Relaxed structures: I4/mcm V5Si3(100) on Fm-3m MgO(100)

2 cells of V5Si3(100) on 10 of MgO(100), with [001] along [01-2]; the film is strained by +0.2% and −0.2% in the plane and +0.2% along its normal. The learned potential PET-MAD placed the film on the substrate, for up to three pairs of terminations. DFT then relaxed up to 6 Å on each side of the interface, with the rest of the substrate held and the rest of the film rigid, and the same atoms of each slab alone.

The interface (90 Mg, 90 O, 36 Si and 60 V atoms), relaxed in r2SCAN+rVV10:
276
Lattice="2.9591 8.8772 0 -8.8772 2.9591 0 0 0 46.08" pbc="T T F"
O -4.441 1.479 7.026
O -1.482 1.479 7.026
Mg -5.921 2.959 7.042
Mg -2.962 2.959 7.042
Mg -0.003 2.959 7.042
O -7.4 4.438 7.026
O -4.441 4.438 7.026
O -1.482 4.438 7.026
O 1.477 4.438 7.026
Mg -5.921 5.918 7.042
Mg -2.962 5.918 7.042
Mg -0.003 5.918 7.042
O -4.441 7.397 7.026
O -1.482 7.397 7.026
O 1.477 7.397 7.026
Mg -5.921 8.877 7.042
Mg -2.962 8.877 7.042
Mg -0.003 8.877 7.042
Mg 2.956 8.877 7.042
O -4.441 10.357 7.026
Mg -4.441 1.479 9.13
Mg -1.482 1.479 9.13
O -5.921 2.959 9.149
O -2.962 2.959 9.149
O -0.003 2.958 9.149
Mg -7.4 4.439 9.13
Mg -4.441 4.439 9.13
Mg -1.482 4.439 9.13
Mg 1.477 4.439 9.13
O -5.921 5.918 9.149
O -2.962 5.918 9.149
O -0.003 5.918 9.149
Mg -4.441 7.397 9.13
Mg -1.482 7.397 9.13
Mg 1.477 7.397 9.13
O -5.921 8.877 9.149
O -2.962 8.877 9.149
O -0.003 8.877 9.149
O 2.956 8.877 9.149
Mg -4.441 10.357 9.13
O -1.481 1.479 11.242
Mg -5.92 2.959 11.225
Mg -2.961 2.959 11.225
Mg -0.002 2.959 11.225
O -7.399 4.438 11.242
O -4.44 4.438 11.242
O -1.481 4.438 11.242
O 1.478 4.438 11.242
Mg -5.92 5.918 11.225
Mg -2.961 5.918 11.225
Mg -0.002 5.918 11.225
O -4.44 7.397 11.242
O -1.481 7.397 11.242
O 1.478 7.397 11.242
Mg -5.92 8.877 11.225
Mg -2.961 8.877 11.225
Mg -0.002 8.877 11.225
Mg 2.957 8.877 11.225
O -4.44 10.356 11.242
O -1.481 10.356 11.242
O 0 0 13.325
Mg -4.439 1.48 13.325
Mg -1.48 1.48 13.325
O -5.918 2.959 13.325
O -2.959 2.959 13.325
O 0 2.959 13.325
Mg -7.398 4.439 13.325
Mg -4.439 4.439 13.325
Mg -1.48 4.439 13.325
Mg 1.48 4.439 13.325
O -5.918 5.918 13.325
O -2.959 5.918 13.325
O 0 5.918 13.325
Mg -4.439 7.398 13.325
Mg -1.479 7.398 13.325
Mg 1.48 7.398 13.325
O -5.918 8.877 13.325
O -2.959 8.877 13.325
O 0 8.877 13.325
Mg -4.439 10.357 13.325
Mg 0 0 15.417
O -4.439 1.48 15.417
O -1.48 1.48 15.417
Mg -5.918 2.959 15.417
Mg -2.959 2.959 15.417
Mg 0 2.959 15.417
O -7.398 4.439 15.417
O -4.439 4.439 15.417
O -1.48 4.439 15.417
O 1.48 4.439 15.417
Mg -5.918 5.918 15.417
Mg -2.959 5.918 15.417
Mg 0 5.918 15.417
O -4.439 7.398 15.417
O -1.479 7.398 15.417
O 1.48 7.398 15.417
Mg -5.918 8.877 15.417
Mg -2.959 8.877 15.417
Mg 0 8.877 15.417
O -4.439 10.357 15.417
O 0 0 17.509
Mg -4.439 1.479 17.509
Mg -1.48 1.48 17.509
O -5.918 2.959 17.509
O -2.959 2.959 17.509
O 0 2.959 17.509
Mg -7.398 4.439 17.509
Mg -4.439 4.439 17.509
Mg -1.48 4.439 17.509
Mg 1.48 4.439 17.509
O -5.918 5.918 17.509
O -2.959 5.918 17.509
O 0 5.918 17.509
Mg -4.439 7.398 17.509
Mg -1.479 7.398 17.509
Mg 1.48 7.398 17.509
O -5.918 8.877 17.509
O -2.959 8.877 17.509
O 0 8.877 17.509
Mg -4.439 10.357 17.509
O -4.423 1.475 19.606
O -1.479 1.48 19.592
Mg -5.918 2.959 19.604
Mg -2.948 2.969 19.601
Mg -0.003 2.974 19.607
O -7.412 4.444 19.606
O -4.427 4.429 19.607
O -1.476 4.446 19.613
Mg -5.906 5.915 19.614
Mg -2.962 5.916 19.619
Mg 0 5.918 19.62
O -7.395 7.398 19.621
O -4.438 7.398 19.613
O -1.482 7.398 19.621
O 1.477 7.39 19.613
Mg -5.915 8.879 19.619
Mg -2.97 8.88 19.614
Mg 0.003 8.862 19.607
Mg 2.949 8.867 19.601
O -4.449 10.366 19.607
Mg -1.479 1.479 21.636
Mg -4.397 1.491 21.668
O -5.917 2.959 21.657
O -2.897 2.957 21.738
O -0.047 2.964 21.736
Mg -7.438 4.427 21.668
Mg -4.4 4.413 21.721
Mg -1.484 4.439 21.748
O -5.88 5.909 21.686
O -2.973 5.891 21.749
O 0.001 5.918 21.735
Mg -7.38 7.415 21.711
Mg -4.438 7.398 21.739
Mg -1.496 7.381 21.712
Mg 1.485 7.397 21.748
O -5.903 8.904 21.749
O -2.996 8.886 21.686
O 0.049 8.872 21.737
O 2.898 8.879 21.738
Mg -4.476 10.382 21.721
O -4.388 1.487 23.621
O -7.447 4.431 23.621
Mg -5.917 2.959 23.697
Mg -5.992 5.812 23.714
O -7.328 7.402 23.702
O -1.549 7.394 23.703
Mg -2.884 8.983 23.714
Mg 0.147 3.034 23.892
O -4.431 4.36 23.878
Mg 0.001 5.918 23.856
Mg -0.146 8.802 23.894
O -4.444 10.435 23.878
Mg -2.966 5.945 23.981
O -4.439 7.397 24.006
Mg -5.909 8.85 23.981
Mg -0.012 0.074 24.068
Mg -2.944 2.884 24.068
O -1.437 4.462 24.056
O 1.44 7.374 24.056
O -1.478 1.48 24.501
V -4.788 3.992 25.99
V -4.083 10.804 25.99
V -1.205 4.651 26.181
V -5.438 6.619 26.173
V 1.211 7.185 26.181
V -3.429 8.177 26.174
V -0.528 2.191 26.443
V 0.536 9.646 26.443
Si -7.016 4.55 26.706
Si -1.854 10.247 26.706
Si -3.253 5.778 26.889
Si -5.616 9.017 26.888
V -3.047 3.243 27.569
V -7.272 7.048 27.597
V -1.596 7.747 27.597
V -5.823 11.553 27.569
Si 0.004 5.918 28.127
V -5.914 2.959 28.373
Si -0.715 3.687 28.39
V -5.198 5.176 28.395
V -4.434 7.398 28.423
Si 0.723 8.149 28.39
V -3.67 9.62 28.395
Si -1.475 1.48 28.509
V -7.95 4.872 29.079
V -2.29 5.482 29.104
V -6.579 9.313 29.104
V -0.919 9.924 29.079
Si -4.051 3.579 29.898
Si -6.303 6.779 29.917
Si -2.566 8.017 29.917
Si -4.817 11.217 29.899
V 0.291 4.641 30.428
V -0.282 7.195 30.428
V -1.764 2.831 30.514
V 1.772 9.005 30.514
V -6.202 4.289 30.952
V -4.142 6.072 30.962
V -4.726 8.723 30.962
V -2.667 10.506 30.951
Si 0.369 2.094 31.495
Si -1.84 5.302 31.494
Si 1.849 6.532 31.495
Si -0.361 9.741 31.494
V -3.55 3.405 32.353
V -6.799 6.952 32.353
V -2.07 7.844 32.353
V -5.319 11.39 32.353
V -1.476 1.482 33.049
Si -5.913 2.959 33.047
V -0.736 3.7 33.048
Si -5.172 5.178 33.05
V 0.003 5.92 33.049
Si -4.434 7.397 33.047
V 0.744 8.139 33.048
Si -3.693 9.616 33.05
V -7.537 4.732 33.744
V -2.81 5.625 33.745
V -6.058 9.171 33.744
V -1.331 10.064 33.745
Si -2.563 3.077 34.571
Si 1.092 4.321 34.57
Si -1.084 7.515 34.571
Si 2.571 8.76 34.57
V -4.866 3.845 35.132
V -5.479 6.517 35.132
V -3.387 8.283 35.132
V -4 10.955 35.132
V -0.466 2.378 35.676
V -1.004 5.026 35.677
V 1.014 6.817 35.676
V 0.475 9.464 35.677
Si -7.013 4.563 36.156
Si -3.331 5.799 36.155
Si -5.534 9.002 36.156
Si -1.852 10.237 36.155
V -3.027 3.232 36.924
V -7.319 7.131 36.922
V -1.547 7.67 36.924
V -5.839 11.57 36.922
V -5.913 2.961 37.707
V -5.172 5.184 37.708
V -4.433 7.399 37.707
V -3.693 9.623 37.708
Si -1.472 1.483 37.879
Si -0.734 3.703 37.876
Si 0.007 5.922 37.879
Si 0.746 8.142 37.876
V -7.885 4.853 38.414
V -2.46 5.514 38.413
V -6.406 9.292 38.414
V -0.98 9.952 38.413
Si -3.952 3.543 39.138
Si -6.401 6.825 39.137
Si -2.472 7.982 39.138
Si -4.921 11.264 39.137

The strained slab of I4/mcm V5Si3(100) alone (36 Si and 60 V atoms), relaxed in r2SCAN+rVV10:
96
Lattice="2.9591 8.8772 0 -8.8772 2.9591 0 0 0 26.88" pbc="T T F"
V -4.79 3.818 6.884
V -5.547 6.537 6.884
V -3.311 8.257 6.884
V -4.068 10.976 6.884
V -0.435 2.366 7.316
V -1.025 5.03 7.316
V 1.044 6.805 7.316
V 0.454 9.468 7.316
Si -7.025 4.564 7.56
Si -3.313 5.792 7.56
Si -5.545 9.002 7.56
Si -1.833 10.23 7.56
V -3.064 3.243 8.406
V -7.274 7.113 8.406
V -1.584 7.681 8.406
V -5.794 11.551 8.406
V -5.908 2.958 9.187
V -5.169 5.178 9.187
V -4.429 7.397 9.187
V -3.689 9.616 9.187
Si -1.47 1.479 9.277
Si -0.73 3.698 9.276
Si 0.01 5.917 9.277
Si 0.749 8.136 9.276
V -7.96 4.875 9.908
V -2.378 5.48 9.908
V -6.48 9.314 9.908
V -0.898 9.919 9.908
Si -4.058 3.574 10.725
Si -6.279 6.781 10.725
Si -2.579 8.013 10.725
Si -4.799 11.22 10.725
V -1.766 2.812 11.339
V 0.306 4.584 11.339
V -0.287 7.25 11.339
V 1.786 9.023 11.339
V -6.198 4.288 11.79
V -4.139 6.067 11.79
V -4.718 8.727 11.79
V -2.66 10.506 11.79
Si 0.374 2.093 12.327
Si -1.835 5.301 12.326
Si 1.854 6.531 12.327
Si -0.355 9.74 12.326
V -3.544 3.404 13.185
V -6.793 6.951 13.185
V -2.065 7.843 13.185
V -5.314 11.389 13.185
V -1.471 1.481 13.881
Si -5.908 2.958 13.879
V -0.731 3.699 13.881
Si -5.167 5.177 13.882
V 0.008 5.919 13.881
Si -4.428 7.397 13.879
V 0.749 8.138 13.881
Si -3.688 9.616 13.882
V -7.532 4.731 14.576
V -2.805 5.624 14.576
V -6.053 9.17 14.576
V -1.325 10.063 14.576
Si -2.558 3.076 15.403
Si 1.097 4.32 15.402
Si -1.078 7.514 15.403
Si 2.577 8.759 15.402
V -4.861 3.844 15.964
V -5.474 6.516 15.964
V -3.381 8.282 15.964
V -3.995 10.954 15.964
V -0.461 2.377 16.509
V -0.999 5.025 16.509
V 1.019 6.816 16.509
V 0.481 9.463 16.509
Si -7.008 4.562 16.988
Si -3.326 5.798 16.987
Si -5.528 9.001 16.988
Si -1.846 10.236 16.987
V -3.021 3.231 17.756
V -7.313 7.13 17.754
V -1.542 7.669 17.756
V -5.834 11.569 17.754
V -5.907 2.96 18.539
V -5.167 5.183 18.54
V -4.428 7.398 18.539
V -3.687 9.622 18.54
Si -1.467 1.482 18.711
Si -0.728 3.702 18.708
Si 0.012 5.921 18.711
Si 0.751 8.141 18.708
V -7.88 4.853 19.246
V -2.454 5.513 19.245
V -6.4 9.291 19.246
V -0.975 9.951 19.245
Si -3.946 3.543 19.97
Si -6.395 6.824 19.969
Si -2.467 7.981 19.97
Si -4.916 11.263 19.969

The interface (90 Mg, 90 O, 36 Si and 60 V atoms), relaxed in r2SCAN+rVV10:
276
Lattice="2.9591 8.8772 0 -8.8772 2.9591 0 0 0 46.08" pbc="T T F"
O -4.441 1.479 6.658
O -1.482 1.479 6.658
Mg -5.921 2.959 6.674
Mg -2.962 2.959 6.674
Mg -0.003 2.959 6.674
O -7.4 4.438 6.658
O -4.441 4.438 6.658
O -1.482 4.438 6.658
O 1.477 4.438 6.658
Mg -5.921 5.918 6.674
Mg -2.962 5.918 6.674
Mg -0.003 5.918 6.674
O -4.441 7.397 6.658
O -1.482 7.397 6.658
O 1.477 7.397 6.658
Mg -5.921 8.877 6.674
Mg -2.962 8.877 6.674
Mg -0.003 8.877 6.674
Mg 2.956 8.877 6.674
O -4.441 10.357 6.658
Mg -4.441 1.479 8.762
Mg -1.482 1.479 8.762
O -5.921 2.959 8.781
O -2.962 2.959 8.781
O -0.003 2.958 8.781
Mg -7.4 4.439 8.762
Mg -4.441 4.439 8.762
Mg -1.482 4.439 8.762
Mg 1.477 4.439 8.762
O -5.921 5.918 8.781
O -2.962 5.918 8.781
O -0.003 5.918 8.781
Mg -4.441 7.397 8.762
Mg -1.482 7.397 8.762
Mg 1.477 7.397 8.762
O -5.921 8.877 8.781
O -2.962 8.877 8.781
O -0.003 8.877 8.781
O 2.956 8.877 8.781
Mg -4.441 10.357 8.762
O -1.481 1.479 10.874
Mg -5.92 2.959 10.856
Mg -2.961 2.959 10.856
Mg -0.002 2.959 10.856
O -7.399 4.438 10.874
O -4.44 4.438 10.874
O -1.481 4.438 10.874
O 1.478 4.438 10.874
Mg -5.92 5.918 10.856
Mg -2.961 5.918 10.856
Mg -0.002 5.918 10.856
O -4.44 7.397 10.874
O -1.481 7.397 10.874
O 1.478 7.397 10.874
Mg -5.92 8.877 10.856
Mg -2.961 8.877 10.856
Mg -0.002 8.877 10.856
Mg 2.957 8.877 10.856
O -4.44 10.356 10.874
O -1.481 10.356 10.874
O 0 0 12.956
Mg -4.439 1.48 12.956
Mg -1.48 1.48 12.956
O -5.918 2.959 12.956
O -2.959 2.959 12.956
O 0 2.959 12.956
Mg -7.398 4.439 12.956
Mg -4.439 4.439 12.956
Mg -1.48 4.439 12.956
Mg 1.48 4.439 12.956
O -5.918 5.918 12.956
O -2.959 5.918 12.956
O 0 5.918 12.956
Mg -4.439 7.398 12.956
Mg -1.479 7.398 12.956
Mg 1.48 7.398 12.956
O -5.918 8.877 12.956
O -2.959 8.877 12.956
O 0 8.877 12.956
Mg -4.439 10.357 12.956
Mg 0 0 15.049
O -4.439 1.48 15.049
O -1.48 1.48 15.049
Mg -5.918 2.959 15.049
Mg -2.959 2.959 15.049
Mg 0 2.959 15.049
O -7.398 4.439 15.049
O -4.439 4.439 15.049
O -1.48 4.439 15.049
O 1.48 4.439 15.049
Mg -5.918 5.918 15.049
Mg -2.959 5.918 15.049
Mg 0 5.918 15.049
O -4.439 7.398 15.049
O -1.479 7.398 15.049
O 1.48 7.398 15.049
Mg -5.918 8.877 15.049
Mg -2.959 8.877 15.049
Mg 0 8.877 15.049
O -4.439 10.357 15.049
O 0 0 17.141
Mg -4.439 1.479 17.141
Mg -1.48 1.48 17.141
O -5.918 2.959 17.141
O -2.959 2.959 17.141
O 0 2.959 17.141
Mg -7.398 4.439 17.141
Mg -4.439 4.439 17.141
Mg -1.48 4.439 17.141
Mg 1.48 4.439 17.141
O -5.918 5.918 17.141
O -2.959 5.918 17.141
O 0 5.918 17.141
Mg -4.439 7.398 17.141
Mg -1.479 7.398 17.141
Mg 1.48 7.398 17.141
O -5.918 8.877 17.141
O -2.959 8.877 17.141
O 0 8.877 17.141
Mg -4.439 10.357 17.141
O -1.485 1.485 19.246
Mg -8.868 2.972 19.242
Mg -2.959 2.959 19.244
O -7.398 4.438 19.249
O -4.434 4.432 19.246
O -1.481 4.44 19.25
O 1.474 4.431 19.244
Mg -5.928 5.904 19.242
Mg -2.964 5.912 19.234
Mg 0.008 5.913 19.235
O -4.44 7.389 19.227
O -1.48 7.397 19.228
O 1.48 7.406 19.227
Mg -5.918 8.877 19.235
Mg -2.967 8.882 19.235
Mg 0.004 8.883 19.234
O -4.434 10.364 19.244
O -1.478 10.355 19.25
Mg -5.92 2.961 19.257
Mg 0.001 2.956 19.257
O -0.007 0.035 21.343
Mg -1.454 1.482 21.345
Mg -4.465 4.434 21.344
O -5.912 5.881 21.344
O -2.957 5.929 21.344
O -0.007 5.945 21.331
Mg -4.482 7.397 21.307
Mg -1.48 7.397 21.273
Mg 1.521 7.397 21.308
O -2.953 8.849 21.331
O -5.919 8.877 21.29
O -0.004 8.864 21.343
O -5.893 2.953 21.386
O -2.959 2.959 21.358
O -0.026 2.964 21.386
Mg -7.398 4.438 21.423
Mg -1.455 4.464 21.362
Mg -7.381 7.365 21.353
Mg -1.504 10.331 21.363
Mg -4.457 10.388 21.352
Mg -2.954 2.959 23.333
O -4.491 7.405 23.329
O 1.529 7.389 23.33
Mg 0.179 5.889 23.386
Mg -3.036 6.017 23.394
O -7.36 7.381 23.408
Mg 0.074 8.776 23.395
Mg -3.14 8.905 23.383
O -4.478 10.372 23.407
O -7.399 4.438 23.504
O -1.47 4.602 23.465
Mg -5.919 8.877 23.473
O -1.489 10.191 23.466
O -1.552 1.488 23.607
O -4.367 4.425 23.612
Mg -5.94 5.933 23.552
Mg -5.899 11.82 23.551
Mg -5.946 2.916 23.668
Mg 0.026 2.999 23.668
O -1.483 7.396 23.783
V -1.341 6.05 25.534
V -1.632 8.724 25.535
V -2.494 1.622 25.59
V -3.453 4.283 25.587
Si -4.846 2.313 26.416
Si -1.099 3.587 26.414
Si -3.455 6.844 26.366
Si 0.479 7.933 26.367
V 0.471 5.492 27.215
V -3.453 9.284 27.216
V -0.98 1.073 27.271
V -4.961 4.827 27.27
Si -6.677 6.646 27.644
Si -5.929 8.867 27.627
Si -5.183 11.088 27.644
Si -7.409 4.429 27.689
V -2.971 2.949 27.988
V -2.254 5.202 27.963
V -1.49 7.388 27.952
V -0.728 9.573 27.963
V -5.832 2.661 28.643
V -0.11 3.237 28.642
V -4.354 7.124 28.626
V 1.373 7.652 28.627
Si -1.858 1.34 29.503
Si -4.084 4.558 29.503
Si -0.377 5.783 29.48
Si -2.604 8.992 29.48
V -8.409 3.524 29.92
V -6.409 5.334 29.92
V -6.924 7.966 29.9
V -4.936 9.768 29.9
V -4.007 2.059 30.505
V -1.935 3.838 30.504
V -2.522 6.506 30.498
V -0.46 8.269 30.498
Si -6.319 2.833 31.028
Si 0.377 3.065 31.027
Si -4.84 7.271 31.024
Si 1.857 7.504 31.023
V -1.347 1.175 31.891
V -4.596 4.722 31.89
V 0.133 5.614 31.891
V -3.116 9.16 31.89
Si -2.969 2.948 32.587
V -7.41 4.429 32.586
Si -2.23 5.167 32.585
V -6.671 6.649 32.586
Si -1.49 7.386 32.587
V -5.931 8.868 32.586
Si -0.751 9.606 32.585
V -5.191 11.088 32.586
V -5.334 2.502 33.282
V -0.607 3.395 33.282
V -3.855 6.941 33.282
V 0.873 7.834 33.282
Si -0.363 0.846 34.128
Si -5.58 5.05 34.127
Si 1.117 5.285 34.128
Si -4.101 9.488 34.127
V -2.665 1.616 34.66
V -3.276 4.286 34.659
V -1.185 6.055 34.66
V -1.797 8.725 34.659
V -7.141 3.107 35.223
V -7.679 5.753 35.224
V -5.661 7.546 35.223
V -6.199 10.192 35.224
Si -4.808 2.331 35.673
Si -1.133 3.571 35.674
Si -3.329 6.769 35.673
Si 0.347 8.009 35.674
V -0.864 1.018 36.517
V -5.073 4.887 36.514
V 0.616 5.457 36.517
V -3.594 9.326 36.514
V -2.971 2.949 37.238
V -2.231 5.17 37.237
V -1.492 7.388 37.238
V -0.751 9.609 37.237
Si -7.406 4.431 37.427
Si -6.668 6.649 37.427
Si -5.927 8.87 37.427
Si -5.188 11.088 37.427
V -5.687 2.624 37.916
V -0.251 3.278 37.917
V -4.207 7.063 37.916
V 1.229 7.716 37.917
Si -1.742 1.308 38.828
Si -4.2 4.596 38.831
Si -0.262 5.746 38.828
Si -2.72 9.034 38.831
V -4.032 2.078 39.486
V -1.907 3.832 39.492
V -2.552 6.516 39.486
V -0.427 8.271 39.492

The strained slab of I4/mcm V5Si3(100) alone (36 Si and 60 V atoms), relaxed in r2SCAN+rVV10:
96
Lattice="2.9591 8.8772 0 -8.8772 2.9591 0 0 0 26.88" pbc="T T F"
V -2.647 1.597 6.465
V -3.306 4.285 6.465
V -1.167 6.036 6.465
V -1.826 8.724 6.465
Si -4.888 2.346 7.194
Si -1.065 3.536 7.194
Si -3.409 6.785 7.194
Si 0.414 7.975 7.194
V -1.018 1.055 8.109
V -4.935 4.827 8.109
V 0.461 5.494 8.109
V -3.455 9.266 8.109
Si -7.415 4.42 8.531
Si -6.675 6.64 8.532
Si -5.936 8.859 8.531
Si -5.196 11.079 8.532
V -2.976 2.941 8.809
V -2.237 5.16 8.808
V -1.497 7.379 8.809
V -0.757 9.599 8.808
V -5.826 2.658 9.47
V -0.127 3.224 9.47
V -4.347 7.097 9.47
V 1.353 7.663 9.47
Si -1.874 1.34 10.351
Si -4.079 4.542 10.351
Si -0.394 5.779 10.351
Si -2.6 8.98 10.351
V -8.418 3.522 10.775
V -6.412 5.319 10.775
V -6.938 7.961 10.775
V -4.933 9.758 10.775
V -4.012 2.053 11.36
V -1.941 3.828 11.36
V -2.532 6.492 11.36
V -0.462 8.267 11.36
Si -6.325 2.823 11.874
Si 0.371 3.058 11.873
Si -4.845 7.262 11.874
Si 1.851 7.497 11.873
V -1.352 1.167 12.744
V -4.601 4.713 12.744
V 0.127 5.605 12.744
V -3.122 9.152 12.744
Si -2.975 2.94 13.441
V -7.416 4.421 13.44
Si -2.236 5.159 13.439
V -6.676 6.641 13.44
Si -1.495 7.378 13.441
V -5.936 8.859 13.44
Si -0.756 9.598 13.439
V -5.197 11.079 13.44
V -5.34 2.494 14.136
V -0.613 3.387 14.136
V -3.86 6.932 14.136
V 0.867 7.826 14.136
Si -0.368 0.838 14.982
Si -5.586 5.041 14.981
Si 1.111 5.277 14.982
Si -4.106 9.48 14.981
V -2.67 1.608 15.514
V -3.282 4.278 15.512
V -1.191 6.046 15.514
V -1.802 8.716 15.512
V -7.146 3.099 16.076
V -7.684 5.745 16.077
V -5.667 7.537 16.076
V -6.205 10.184 16.077
Si -4.814 2.322 16.526
Si -1.139 3.563 16.527
Si -3.334 6.761 16.526
Si 0.341 8.001 16.527
V -0.869 1.01 17.37
V -5.079 4.879 17.368
V 0.611 5.448 17.37
V -3.599 9.318 17.368
V -2.977 2.941 18.091
V -2.236 5.162 18.09
V -1.497 7.38 18.091
V -0.757 9.6 18.09
Si -7.412 4.423 18.281
Si -6.673 6.641 18.281
Si -5.932 8.862 18.281
Si -5.194 11.079 18.281
V -5.692 2.616 18.77
V -0.256 3.269 18.771
V -4.213 7.055 18.77
V 1.223 7.708 18.771
Si -1.747 1.299 19.681
Si -4.205 4.588 19.684
Si -0.268 5.738 19.681
Si -2.726 9.026 19.684
V -4.037 2.07 20.339
V -1.913 3.824 20.345
V -2.558 6.508 20.339
V -0.433 8.262 20.345
